Relaxed structures from a DFT study of an adlayer of TiCp on Si-terminated TiSi(210) (axes b < c < a)

They can include metastable forms and reference structures, such as a clean host or a free molecule. Learned potentials proposed many of the starting structures, and made any amorphous part.

A slab (C45H45Si64Ti73), relaxed in rev-vdW-DF2 with the first 72 atoms held:
227
Lattice="13.9654 0 0 -0.3216 13.9617 0 0 0 27.5" pbc="T T F"
Si 6.966 1.031 6
Si 13.211 1.752 6
Si 3.394 4.522 6
Si 9.639 5.242 6
Si -0.178 8.012 6
Si 6.067 8.733 6
Si 10.216 11.503 6
Si 2.496 12.223 6
Ti 4.547 0.161 6.142
Ti 8.825 2.804 6.142
Ti 0.975 3.652 6.142
Ti 5.253 6.295 6.142
Ti 11.369 7.142 6.142
Ti 1.682 9.785 6.142
Ti 7.797 10.633 6.142
Ti 12.075 13.275 6.142
Ti 1.365 0.478 6.636
Ti 5.644 3.121 6.636
Ti 11.759 3.969 6.636
Ti 2.072 6.612 6.636
Ti 8.187 7.459 6.636
Ti 12.466 10.102 6.636
Ti 4.616 10.95 6.636
Ti 8.894 13.593 6.636
Si 10.945 1.531 6.778
Si 3.225 2.251 6.778
Si 7.373 5.021 6.778
Si 13.618 5.742 6.778
Si 3.802 8.511 6.778
Si 10.047 9.232 6.778
Si 0.23 12.002 6.778
Si 6.475 12.723 6.778
Si 1.505 2.589 8.426
Si 7.75 3.309 8.426
Si 11.899 6.079 8.426
Si 4.179 6.8 8.426
Si 8.327 9.57 8.426
Si 0.607 10.29 8.426
Si 4.755 13.06 8.426
Si 11.001 13.781 8.426
Ti 6.936 0.871 8.568
Ti 13.052 1.719 8.568
Ti 3.365 4.362 8.568
Ti 9.48 5.209 8.568
Ti 13.758 7.852 8.568
Ti 5.908 8.7 8.568
Ti 10.186 11.343 8.568
Ti 2.336 12.19 8.568
Ti 3.755 1.188 9.062
Ti 9.87 2.036 9.062
Ti 0.183 4.679 9.062
Ti 6.298 5.526 9.062
Ti 10.577 8.169 9.062
Ti 2.727 9.017 9.062
Ti 7.005 11.66 9.062
Ti 13.12 12.507 9.062
Si 1.336 0.318 9.204
Si 5.484 3.088 9.204
Si 11.73 3.809 9.204
Si 1.913 6.579 9.204
Si 8.158 7.299 9.204
Si 12.306 10.069 9.204
Si 4.586 10.79 9.204
Si 8.735 13.559 9.204
Si 13.582 0.656 10.852
Si 5.862 1.377 10.852
Si 10.01 4.146 10.852
Si 2.29 4.867 10.852
Si 6.438 7.637 10.852
Si 12.683 8.357 10.852
Si 2.866 11.127 10.852
Si 9.112 11.848 10.852
Ti 1.485 2.425 10.999
Ti 7.588 3.292 10.976
Ti 4.018 6.748 11.041
Ti 8.3 9.404 11.034
Ti 0.441 10.26 11.004
Ti 4.705 12.902 11.033
Ti 10.844 13.71 11.024
Ti 11.852 5.921 11.05
Ti 1.567 13.23 11.442
Ti 7.981 0.101 11.508
Ti 12.282 2.755 11.503
Ti 4.422 3.613 11.461
Ti 8.709 6.239 11.46
Ti 5.115 9.739 11.528
Ti 11.229 10.574 11.505
Si 3.625 1.147 11.632
Si 9.86 1.88 11.572
Si 0.037 4.648 11.631
Si 6.253 5.392 11.645
Ti 0.832 7.072 11.559
Si 2.694 8.859 11.616
Si 6.845 11.642 11.649
Si 13.066 12.355 11.641
Si 10.449 8.111 11.683
Si 8.166 2.211 13.196
Ti 13.527 0.535 13.302
Si 0.411 2.951 13.288
Si 1.005 9.195 13.272
Si 7.182 9.957 13.317
Ti 5.738 1.351 13.427
Ti 10.028 3.991 13.351
Ti 2.141 4.879 13.405
Ti 6.455 7.502 13.376
Ti 12.546 8.378 13.445
Ti 2.833 10.976 13.377
Ti 8.963 11.816 13.405
Si 3.642 13.453 13.413
Si 4.632 5.695 13.494
Si 11.425 12.649 13.498
Si 10.837 6.473 13.561
Ti 10.368 0.814 13.77
Ti 6.893 4.256 13.836
Ti 3.199 7.767 13.839
Ti 2.542 1.724 13.856
Ti 12.993 5.111 13.925
Ti 9.277 8.704 13.884
Ti 13.65 11.231 13.858
Si 8.556 6.149 14.036
Ti 5.791 12.174 13.97
Si 1.324 13.215 13.963
Si 4.399 3.42 14.054
Si 12.117 2.623 14.185
Si 4.941 9.593 14.227
Si 11.177 10.388 14.182
Si 7.626 13.955 14.159
Si 0.728 6.996 14.286
H 2.752 11.538 15.489
Ti 8.418 2.137 15.632
H 2.363 2.718 15.688
H 12.281 5.548 15.701
H 5.433 11.138 15.721
H -0.075 12.087 15.732
Ti 0.261 3.134 15.808
H 6.578 4.702 15.835
Ti 1.138 9.186 15.771
Ti 7.134 10.152 15.803
H 0.274 0.755 15.904
H 9.356 8.003 15.899
H 12.084 13.548 15.911
H 6.801 7.11 16.041
Ti 2.868 13.697 15.976
Ti 9.058 13.268 16.12
H 4.596 4.667 16.237
C 12.952 4.738 16.241
C 0.544 11.266 16.182
Ti 6.543 0.252 16.281
C 2.31 1.733 16.291
C 7.174 3.867 16.276
Ti 1.942 6.135 16.344
H 4.677 7.37 16.255
C 2.007 11.29 16.284
C 5.82 12.126 16.286
C 8.523 8.499 16.435
C 1.157 0.875 16.549
H 11.242 3.335 16.588
C 7.203 7.961 16.59
H 5.567 2.347 16.69
Ti 13.264 6.979 16.722
C 11.351 13.459 16.708
H 9.084 4.942 16.751
H 8.05 11.726 16.756
C 6.591 2.682 16.883
C 12.256 3.621 16.857
C 8.425 4.1 16.944
C 4.08 5.317 16.933
H 10.286 6.642 16.881
C 4.122 6.736 16.943
H 11.194 11.254 16.948
C 0.261 4.987 17
H 1.003 7.664 16.971
C 7.118 12.382 16.99
H 11.156 1.616 17.146
H 11.296 9.149 17.05
C 4.779 12.727 17.144
H 3.743 12.336 17.205
C 10.991 0.569 17.341
C 0.083 10.563 17.341
C 10.882 12.244 17.267
C 3.212 1.51 17.407
C 8.678 9.516 17.426
C 2.379 10.457 17.391
H 4.093 2.095 17.641
C 11.068 6.983 17.552
C 6.545 8.691 17.61
H 9.576 10.085 17.611
H 13.009 10.5 17.629
C 1.407 0.112 17.71
C 11.583 8.303 17.665
H 3.401 10.208 17.672
C 7.517 2.178 17.85
C 8.654 3.047 17.845
C 13.049 3.158 17.929
C 0.239 3.952 18.019
C 3.209 4.893 17.962
C 3.299 7.179 18.013
H 5.528 8.537 17.954
C 7.46 9.632 18.135
C 1.203 10.067 18.054
H 0.439 13.289 18.098
C 2.653 0.505 18.238
H 2.969 3.864 18.2
C 10.124 0.015 18.317
H 3.112 8.208 18.292
C 9.935 12.568 18.274
C 6.772 12.895 18.302
C 5.409 13.136 18.37
H 12.843 2.279 18.54
H 9.541 2.922 18.463
C 11.781 6.16 18.456
H 7.326 1.414 18.596
H 11.627 5.098 18.605
C 2.722 6.047 18.631
C 12.607 8.278 18.643
H 1.031 3.764 18.739
H 1.175 9.438 18.941
H 7.243 10.342 18.93
H 9.403 11.858 18.904
H 9.484 0.58 18.988
H 13.156 9.124 19.026
H 3.1 0.093 19.139
C 12.75 6.951 19.11
H 7.487 13.172 19.07
H 4.906 13.623 19.205
H 2.012 6.062 19.454
H 13.465 6.603 19.851

A slab (C45H45Si64Ti73, net moment 1.5 μB), relaxed in rev-vdW-DF2 with the first 72 atoms held:
227
Lattice="13.9654 0 0 -0.3216 13.9617 0 0 0 27.5" pbc="T T F"
Si 6.966 1.031 6
Si 13.211 1.752 6
Si 3.394 4.522 6
Si 9.639 5.242 6
Si -0.178 8.012 6
Si 6.067 8.733 6
Si 10.216 11.503 6
Si 2.496 12.223 6
Ti 4.547 0.161 6.142
Ti 8.825 2.804 6.142
Ti 0.975 3.652 6.142
Ti 5.253 6.295 6.142
Ti 11.369 7.142 6.142
Ti 1.682 9.785 6.142
Ti 7.797 10.633 6.142
Ti 12.075 13.275 6.142
Ti 1.365 0.478 6.636
Ti 5.644 3.121 6.636
Ti 11.759 3.969 6.636
Ti 2.072 6.612 6.636
Ti 8.187 7.459 6.636
Ti 12.466 10.102 6.636
Ti 4.616 10.95 6.636
Ti 8.894 13.593 6.636
Si 10.945 1.531 6.778
Si 3.225 2.251 6.778
Si 7.373 5.021 6.778
Si 13.618 5.742 6.778
Si 3.802 8.511 6.778
Si 10.047 9.232 6.778
Si 0.23 12.002 6.778
Si 6.475 12.723 6.778
Si 1.505 2.589 8.426
Si 7.75 3.309 8.426
Si 11.899 6.079 8.426
Si 4.179 6.8 8.426
Si 8.327 9.57 8.426
Si 0.607 10.29 8.426
Si 4.755 13.06 8.426
Si 11.001 13.781 8.426
Ti 6.936 0.871 8.568
Ti 13.052 1.719 8.568
Ti 3.365 4.362 8.568
Ti 9.48 5.209 8.568
Ti 13.758 7.852 8.568
Ti 5.908 8.7 8.568
Ti 10.186 11.343 8.568
Ti 2.336 12.19 8.568
Ti 3.755 1.188 9.062
Ti 9.87 2.036 9.062
Ti 0.183 4.679 9.062
Ti 6.298 5.526 9.062
Ti 10.577 8.169 9.062
Ti 2.727 9.017 9.062
Ti 7.005 11.66 9.062
Ti 13.12 12.507 9.062
Si 1.336 0.318 9.204
Si 5.484 3.088 9.204
Si 11.73 3.809 9.204
Si 1.913 6.579 9.204
Si 8.158 7.299 9.204
Si 12.306 10.069 9.204
Si 4.586 10.79 9.204
Si 8.735 13.559 9.204
Si 13.582 0.656 10.852
Si 5.862 1.377 10.852
Si 10.01 4.146 10.852
Si 2.29 4.867 10.852
Si 6.438 7.637 10.852
Si 12.683 8.357 10.852
Si 2.866 11.127 10.852
Si 9.112 11.848 10.852
Ti 1.462 2.424 11.021
Ti 7.585 3.283 10.992
Ti 11.867 5.92 10.996
Ti 4.021 6.744 11.035
Ti 8.284 9.411 11.026
Ti 0.442 10.242 11.018
Ti 4.735 12.892 11.008
Ti 10.837 13.742 11.001
Ti 7.972 0.087 11.493
Ti 12.256 2.759 11.518
Ti 4.415 3.603 11.53
Ti 8.693 6.244 11.509
Ti 0.843 7.094 11.509
Ti 5.125 9.712 11.538
Ti 11.233 10.6 11.519
Ti 1.565 13.225 11.473
Si 3.6 1.177 11.641
Si 9.84 1.876 11.603
Si 0.036 4.644 11.606
Si 10.429 8.146 11.619
Si 2.677 8.871 11.613
Si 13.095 12.368 11.627
Si 6.261 5.374 11.664
Si 6.864 11.586 11.667
Si 8.125 2.188 13.215
Si 0.343 2.992 13.337
Si 10.776 6.429 13.282
Ti 6.489 7.462 13.349
Ti 2.966 10.965 13.334
Si 11.396 12.748 13.309
Si 3.71 13.455 13.288
Ti 5.692 1.396 13.406
Ti 9.961 3.974 13.358
Ti 2.132 4.864 13.353
Ti 12.495 8.402 13.411
Si 1.056 9.247 13.444
Ti 8.945 11.892 13.374
Ti 13.594 0.503 13.455
Si 4.624 5.664 13.485
Si 7.287 9.948 13.513
Ti 12.931 5.26 13.809
Ti 3.254 7.766 13.79
Ti 10.359 0.832 13.855
Ti 2.408 1.63 13.935
Ti 6.85 4.223 13.901
Ti 9.427 8.62 13.89
Ti 13.615 11.316 13.894
Ti 5.729 12.124 13.919
Si 1.512 13.064 14.007
Si 0.84 7.017 14.134
Si 7.524 13.943 14.144
Si 12.097 2.738 14.214
Si 4.298 3.426 14.206
Si 8.58 6.144 14.196
Si 5.031 9.546 14.19
Si 11.09 10.571 14.163
H 12.729 6.476 15.416
H 0.923 11.48 15.489
Ti 8.276 2.086 15.662
H 2.142 2.718 15.691
H 10.109 1.255 15.76
H 5.303 6.607 15.839
Ti 10.812 6.911 15.787
H 8.747 9.19 15.809
Ti 3.545 13.253 15.795
Ti 0.001 3.707 15.915
Ti 2.277 5.841 15.911
H 6.111 11.398 15.856
Ti 11.487 12.663 15.866
H 6.485 4.631 15.97
Ti 12.492 9.637 15.997
H 3.258 10.8 15.968
C 12.853 5.525 16.125
H 8.454 12.584 16.1
H 3.424 8.578 16.175
C 0.269 10.948 16.242
Ti 0.629 13.756 16.167
H 13.435 1.713 16.253
C 1.742 1.804 16.259
H 11.012 4.207 16.349
C 9.385 8.424 16.329
C 5.202 11.943 16.27
C 10.299 0.29 16.367
H 1.415 9.042 16.426
C 7.06 3.816 16.464
C 4.483 6.593 16.554
C 9.301 12.999 16.639
H 7.913 6.768 16.738
C 3.938 11.239 16.737
H 5.494 2.248 16.81
C 11.943 4.589 16.769
H 9.053 4.76 16.782
C 3.543 7.657 16.779
C 0.397 1.791 16.902
C 0.679 9.716 16.852
C 6.48 2.637 17.05
C 8.367 3.963 17.036
C 0.092 5.603 16.97
H 0.652 6.573 16.958
C 8.867 7.232 16.966
C 10.626 8.767 17.024
Ti 5.287 9.511 17.009
C 13.141 11.511 17.035
H 3.698 1.127 17.111
H 10.868 9.873 17.078
H 13.013 12.687 17.072
C 2.597 1.053 17.156
C 5.38 13.068 17.177
H 6.249 13.717 17.151
C 11.322 0.439 17.364
C 4.149 5.518 17.418
H 11.924 1.333 17.486
H 4.679 4.572 17.487
C 9.94 12.398 17.749
C 2.639 7.21 17.795
C 3.375 12.088 17.78
C 7.443 2.048 17.903
C 8.61 2.867 17.888
C 12.556 4.148 17.967
C 9.756 6.862 18.003
C -0.096 9.531 18.022
H 8.154 9.511 18.045
C 0.505 1.059 18.132
C 13.815 4.752 18.108
C 10.819 7.78 18.056
C 4.313 13.093 18.094
C 3.027 5.901 18.192
H 1.856 7.808 18.248
C 12.972 10.613 18.152
H 9.672 11.437 18.186
C 10.963 13.263 18.204
C 1.826 0.625 18.286
H 2.453 11.864 18.314
H 9.537 2.656 18.419
C 7.143 9.449 18.433
H 7.331 1.132 18.479
H 6.729 7.239 18.478
H 12.15 3.384 18.631
H 9.669 5.97 18.622
H 11.684 7.704 18.713
C 6.403 8.255 18.675
H -0.067 8.665 18.684
H 13.652 0.83 18.81
C 6.337 10.542 18.846
H 6.612 11.591 18.785
H 0.557 4.521 18.9
H 12.2 10.697 18.916
H 4.186 13.851 18.868
H 2.564 5.305 18.974
H 11.632 13.068 19.041
H 2.183 0.008 19.108
C 5.156 8.618 19.243
C 5.109 10.026 19.345
H 4.367 7.928 19.526
H 4.275 10.612 19.719

A slab (C45H45Si64Ti73), relaxed in rev-vdW-DF2 with the first 72 atoms held:
227
Lattice="13.9654 0 0 -0.3216 13.9617 0 0 0 27.5" pbc="T T F"
Si 6.966 1.031 6
Si 13.211 1.752 6
Si 3.394 4.522 6
Si 9.639 5.242 6
Si -0.178 8.012 6
Si 6.067 8.733 6
Si 10.216 11.503 6
Si 2.496 12.223 6
Ti 4.547 0.161 6.142
Ti 8.825 2.804 6.142
Ti 0.975 3.652 6.142
Ti 5.253 6.295 6.142
Ti 11.369 7.142 6.142
Ti 1.682 9.785 6.142
Ti 7.797 10.633 6.142
Ti 12.075 13.275 6.142
Ti 1.365 0.478 6.636
Ti 5.644 3.121 6.636
Ti 11.759 3.969 6.636
Ti 2.072 6.612 6.636
Ti 8.187 7.459 6.636
Ti 12.466 10.102 6.636
Ti 4.616 10.95 6.636
Ti 8.894 13.593 6.636
Si 10.945 1.531 6.778
Si 3.225 2.251 6.778
Si 7.373 5.021 6.778
Si 13.618 5.742 6.778
Si 3.802 8.511 6.778
Si 10.047 9.232 6.778
Si 0.23 12.002 6.778
Si 6.475 12.723 6.778
Si 1.505 2.589 8.426
Si 7.75 3.309 8.426
Si 11.899 6.079 8.426
Si 4.179 6.8 8.426
Si 8.327 9.57 8.426
Si 0.607 10.29 8.426
Si 4.755 13.06 8.426
Si 11.001 13.781 8.426
Ti 6.936 0.871 8.568
Ti 13.052 1.719 8.568
Ti 3.365 4.362 8.568
Ti 9.48 5.209 8.568
Ti 13.758 7.852 8.568
Ti 5.908 8.7 8.568
Ti 10.186 11.343 8.568
Ti 2.336 12.19 8.568
Ti 3.755 1.188 9.062
Ti 9.87 2.036 9.062
Ti 0.183 4.679 9.062
Ti 6.298 5.526 9.062
Ti 10.577 8.169 9.062
Ti 2.727 9.017 9.062
Ti 7.005 11.66 9.062
Ti 13.12 12.507 9.062
Si 1.336 0.318 9.204
Si 5.484 3.088 9.204
Si 11.73 3.809 9.204
Si 1.913 6.579 9.204
Si 8.158 7.299 9.204
Si 12.306 10.069 9.204
Si 4.586 10.79 9.204
Si 8.735 13.559 9.204
Si 13.582 0.656 10.852
Si 5.862 1.377 10.852
Si 10.01 4.146 10.852
Si 2.29 4.867 10.852
Si 6.438 7.637 10.852
Si 12.683 8.357 10.852
Si 2.866 11.127 10.852
Si 9.112 11.848 10.852
Ti 1.486 2.424 10.998
Ti 7.589 3.292 10.977
Ti 4.018 6.748 11.041
Ti 8.3 9.404 11.033
Ti 0.441 10.261 11.004
Ti 4.705 12.902 11.033
Ti 10.844 13.711 11.024
Ti 11.852 5.921 11.05
Ti 1.567 13.23 11.442
Ti 7.982 0.102 11.509
Ti 12.283 2.756 11.504
Ti 4.422 3.613 11.462
Ti 8.709 6.239 11.46
Ti 5.116 9.739 11.528
Ti 11.23 10.575 11.506
Si 3.626 1.147 11.632
Si 9.861 1.88 11.573
Si 0.037 4.649 11.631
Si 6.253 5.392 11.644
Ti 0.833 7.073 11.559
Si 2.694 8.859 11.616
Si 6.846 11.643 11.649
Si 13.067 12.355 11.642
Si 10.45 8.111 11.683
Si 8.168 2.212 13.198
Ti 13.529 0.536 13.302
Si 0.414 2.951 13.285
Si 1.006 9.196 13.272
Si 7.184 9.958 13.316
Ti 5.739 1.352 13.427
Ti 10.031 3.992 13.351
Ti 2.143 4.879 13.404
Ti 6.456 7.502 13.375
Ti 12.547 8.378 13.445
Ti 2.835 10.975 13.378
Ti 8.965 11.817 13.405
Si 3.643 13.453 13.412
Si 4.633 5.697 13.493
Si 11.427 12.649 13.5
Si 10.84 6.474 13.561
Ti 10.37 0.815 13.772
Ti 6.895 4.258 13.834
Ti 3.201 7.769 13.839
Ti 2.546 1.725 13.856
Ti 12.996 5.111 13.925
Ti 9.277 8.706 13.883
Ti 13.651 11.232 13.861
Si 8.558 6.149 14.036
Ti 5.794 12.175 13.97
Si 1.325 13.215 13.963
Si 4.401 3.423 14.058
Si 12.121 2.625 14.187
Si 4.946 9.594 14.226
Si 11.178 10.388 14.183
Si 7.627 13.957 14.16
Si 0.731 6.997 14.285
H 2.754 11.538 15.481
Ti 8.421 2.137 15.637
H 2.38 2.716 15.694
H 12.295 5.546 15.707
H 5.442 11.139 15.72
H -0.072 12.085 15.742
Ti 0.275 3.132 15.803
H 6.604 4.718 15.83
Ti 1.14 9.187 15.771
Ti 7.146 10.153 15.802
H 0.283 0.764 15.9
H 9.368 7.993 15.873
H 12.075 13.628 15.909
Ti 2.871 13.694 15.975
H 6.809 7.116 16.062
Ti 9.058 13.277 16.123
C 12.97 4.738 16.244
H 4.653 4.778 16.197
C 0.55 11.266 16.189
Ti 6.544 0.254 16.283
C 2.322 1.731 16.295
C 7.186 3.875 16.275
Ti 1.96 6.149 16.343
H 4.656 7.478 16.306
C 2.014 11.285 16.279
C 5.824 12.128 16.285
C 8.543 8.504 16.411
C 1.164 0.877 16.549
H 11.263 3.335 16.597
C 7.226 7.966 16.601
H 5.563 2.372 16.674
Ti 13.278 6.976 16.727
C 11.347 13.51 16.707
H 9.101 4.934 16.764
H 8.055 11.732 16.754
C 6.587 2.697 16.878
C 12.279 3.619 16.862
C 4.117 5.388 16.913
H 10.295 6.673 16.894
H 11.239 11.299 16.912
C 8.434 4.097 16.952
C 0.285 4.986 16.994
C 4.117 6.806 16.971
H 1.012 7.669 16.972
C 7.12 12.384 16.991
H 11.341 9.166 17.086
C 4.782 12.726 17.143
H 11.109 1.649 17.188
H 3.747 12.332 17.203
C 10.907 12.276 17.249
C 10.966 0.595 17.361
C 3.221 1.498 17.413
C 8.721 9.524 17.394
C 2.395 10.451 17.381
C 0.099 10.563 17.354
H 9.623 10.097 17.549
H 4.107 2.073 17.65
C 11.086 6.997 17.564
C 6.594 8.699 17.633
C 1.407 0.109 17.707
C 11.618 8.309 17.69
H 3.419 10.196 17.65
H 13.028 10.501 17.655
C 7.502 2.182 17.848
C 8.646 3.042 17.854
C 13.08 3.155 17.927
C 3.255 4.902 17.923
C 0.271 3.948 18.01
H 5.586 8.546 18.004
H 3.039 3.859 18.123
C 3.279 7.187 18.053
C 7.521 9.642 18.133
C 1.225 10.066 18.056
H 0.433 13.29 18.092
C 2.654 0.493 18.239
C 10.116 0.007 18.33
C 9.956 12.563 18.264
C 6.773 12.891 18.304
H 3.063 8.2 18.369
C 5.41 13.132 18.371
H 12.877 2.275 18.538
H 9.526 2.91 18.481
C 11.79 6.154 18.455
H 7.3 1.419 18.594
H 11.622 5.093 18.593
C 2.735 6.018 18.63
H 1.074 3.755 18.718
C 12.645 8.259 18.664
H 1.202 9.439 18.944
H 7.324 10.355 18.93
H 9.442 11.833 18.884
H 9.467 0.549 19.012
H 3.098 0.075 19.14
C 12.771 6.925 19.116
H 13.208 9.094 19.052
H 7.487 13.164 19.074
H 4.906 13.616 19.207
H 2.023 5.985 19.451
H 13.485 6.559 19.851

A slab (C45H45Si64Ti73), relaxed in rev-vdW-DF2 with the first 72 atoms held:
227
Lattice="13.9654 0 0 -0.3216 13.9617 0 0 0 27.5" pbc="T T F"
Si 6.966 1.031 6
Si 13.211 1.752 6
Si 3.394 4.522 6
Si 9.639 5.242 6
Si -0.178 8.012 6
Si 6.067 8.733 6
Si 10.216 11.503 6
Si 2.496 12.223 6
Ti 4.547 0.161 6.142
Ti 8.825 2.804 6.142
Ti 0.975 3.652 6.142
Ti 5.253 6.295 6.142
Ti 11.369 7.142 6.142
Ti 1.682 9.785 6.142
Ti 7.797 10.633 6.142
Ti 12.075 13.275 6.142
Ti 1.365 0.478 6.636
Ti 5.644 3.121 6.636
Ti 11.759 3.969 6.636
Ti 2.072 6.612 6.636
Ti 8.187 7.459 6.636
Ti 12.466 10.102 6.636
Ti 4.616 10.95 6.636
Ti 8.894 13.593 6.636
Si 10.945 1.531 6.778
Si 3.225 2.251 6.778
Si 7.373 5.021 6.778
Si 13.618 5.742 6.778
Si 3.802 8.511 6.778
Si 10.047 9.232 6.778
Si 0.23 12.002 6.778
Si 6.475 12.723 6.778
Si 1.505 2.589 8.426
Si 7.75 3.309 8.426
Si 11.899 6.079 8.426
Si 4.179 6.8 8.426
Si 8.327 9.57 8.426
Si 0.607 10.29 8.426
Si 4.755 13.06 8.426
Si 11.001 13.781 8.426
Ti 6.936 0.871 8.568
Ti 13.052 1.719 8.568
Ti 3.365 4.362 8.568
Ti 9.48 5.209 8.568
Ti 13.758 7.852 8.568
Ti 5.908 8.7 8.568
Ti 10.186 11.343 8.568
Ti 2.336 12.19 8.568
Ti 3.755 1.188 9.062
Ti 9.87 2.036 9.062
Ti 0.183 4.679 9.062
Ti 6.298 5.526 9.062
Ti 10.577 8.169 9.062
Ti 2.727 9.017 9.062
Ti 7.005 11.66 9.062
Ti 13.12 12.507 9.062
Si 1.336 0.318 9.204
Si 5.484 3.088 9.204
Si 11.73 3.809 9.204
Si 1.913 6.579 9.204
Si 8.158 7.299 9.204
Si 12.306 10.069 9.204
Si 4.586 10.79 9.204
Si 8.735 13.559 9.204
Si 13.582 0.656 10.852
Si 5.862 1.377 10.852
Si 10.01 4.146 10.852
Si 2.29 4.867 10.852
Si 6.438 7.637 10.852
Si 12.683 8.357 10.852
Si 2.866 11.127 10.852
Si 9.112 11.848 10.852
Ti 1.485 2.425 10.998
Ti 7.589 3.292 10.977
Ti 4.018 6.747 11.042
Ti 8.3 9.404 11.034
Ti 0.441 10.26 11.004
Ti 4.705 12.902 11.033
Ti 10.845 13.71 11.024
Ti 11.853 5.921 11.05
Ti 1.567 13.23 11.443
Ti 7.982 0.102 11.509
Ti 12.283 2.756 11.504
Ti 4.422 3.613 11.461
Ti 8.709 6.239 11.46
Ti 5.116 9.739 11.528
Ti 11.229 10.575 11.506
Si 3.626 1.147 11.632
Si 9.86 1.88 11.572
Si 0.037 4.649 11.631
Si 6.254 5.392 11.645
Ti 0.833 7.073 11.559
Si 2.694 8.859 11.616
Si 6.845 11.643 11.649
Si 13.068 12.355 11.641
Si 10.45 8.111 11.683
Si 8.168 2.212 13.197
Ti 13.528 0.536 13.302
Si 0.413 2.951 13.287
Si 1.006 9.196 13.272
Si 7.183 9.958 13.316
Ti 5.74 1.351 13.427
Ti 10.031 3.992 13.351
Ti 2.143 4.879 13.405
Ti 6.456 7.502 13.376
Ti 12.547 8.378 13.445
Ti 2.835 10.976 13.378
Ti 8.965 11.816 13.405
Si 3.643 13.453 13.411
Si 4.633 5.696 13.494
Si 11.427 12.648 13.498
Si 10.839 6.474 13.561
Ti 10.37 0.814 13.771
Ti 6.895 4.257 13.835
Ti 3.201 7.768 13.839
Ti 2.545 1.725 13.855
Ti 12.995 5.111 13.925
Ti 9.277 8.706 13.883
Ti 13.652 11.232 13.86
Si 8.558 6.149 14.036
Ti 5.793 12.175 13.971
Si 1.325 13.216 13.964
Si 4.402 3.421 14.056
Si 12.12 2.624 14.187
Si 4.944 9.594 14.227
Si 11.179 10.388 14.183
Si 7.628 13.956 14.159
Si 0.731 6.996 14.286
H 2.757 11.54 15.483
Ti 8.424 2.137 15.634
H 2.371 2.72 15.689
H 12.291 5.55 15.706
H 5.441 11.139 15.722
H -0.069 12.085 15.739
Ti 0.269 3.134 15.806
H 6.594 4.71 15.833
Ti 1.143 9.187 15.771
Ti 7.143 10.152 15.801
H 0.282 0.758 15.906
H 9.367 7.999 15.883
H 12.084 13.589 15.908
Ti 2.874 13.7 15.975
H 6.811 7.112 16.051
Ti 9.063 13.273 16.121
H 4.626 4.715 16.22
C 12.963 4.74 16.243
C 0.552 11.266 16.188
Ti 6.547 0.254 16.283
C 2.318 1.735 16.292
C 7.184 3.871 16.275
Ti 1.954 6.142 16.344
H 4.674 7.418 16.278
C 2.016 11.286 16.279
C 5.825 12.128 16.286
C 8.537 8.503 16.42
C 1.165 0.877 16.551
H 11.254 3.338 16.593
C 7.22 7.963 16.595
H 5.571 2.358 16.684
Ti 13.275 6.979 16.728
C 11.354 13.485 16.705
H 9.097 4.939 16.755
H 8.056 11.729 16.752
C 6.595 2.689 16.882
C 12.269 3.622 16.86
C 8.435 4.1 16.946
C 4.101 5.348 16.925
H 10.293 6.668 16.899
H 11.223 11.277 16.927
C 0.275 4.987 16.997
C 4.125 6.767 16.956
H 1.012 7.667 16.972
C 7.123 12.384 16.989
H 11.329 9.165 17.083
C 4.785 12.728 17.145
H 11.137 1.633 17.164
H 3.75 12.336 17.206
C 10.984 0.583 17.349
C 10.901 12.26 17.256
C 3.222 1.51 17.408
C 8.704 9.521 17.407
C 2.396 10.453 17.382
C 0.1 10.563 17.351
H 4.104 2.093 17.641
C 11.083 6.996 17.567
C 6.575 8.694 17.621
H 9.604 10.094 17.575
H 13.028 10.502 17.65
C 1.416 0.114 17.711
C 11.611 8.311 17.689
H 3.42 10.201 17.654
C 7.517 2.181 17.849
C 8.657 3.046 17.848
C 13.066 3.158 17.928
C 3.233 4.898 17.946
C 0.257 3.951 18.015
C 3.295 7.183 18.031
H 5.563 8.539 17.98
C 7.496 9.637 18.133
C 1.225 10.066 18.055
H 0.447 13.292 18.101
C 2.662 0.506 18.238
H 3.002 3.862 18.167
C 10.126 0.011 18.322
H 3.097 8.206 18.327
C 9.952 12.566 18.267
C 6.778 12.894 18.302
C 5.415 13.135 18.371
H 12.86 2.279 18.541
H 9.541 2.918 18.47
C 11.792 6.158 18.461
H 7.322 1.417 18.596
H 11.628 5.097 18.601
C 2.732 6.035 18.631
H 1.054 3.76 18.729
C 12.638 8.267 18.662
H 1.202 9.438 18.943
H 7.289 10.348 18.929
H 9.429 11.845 18.893
H 9.482 0.565 18.999
H 13.198 9.106 19.048
H 3.11 0.094 19.14
C 12.77 6.935 19.118
H 7.494 13.169 19.071
H 4.913 13.621 19.207
H 2.02 6.03 19.453
H 13.485 6.574 19.854
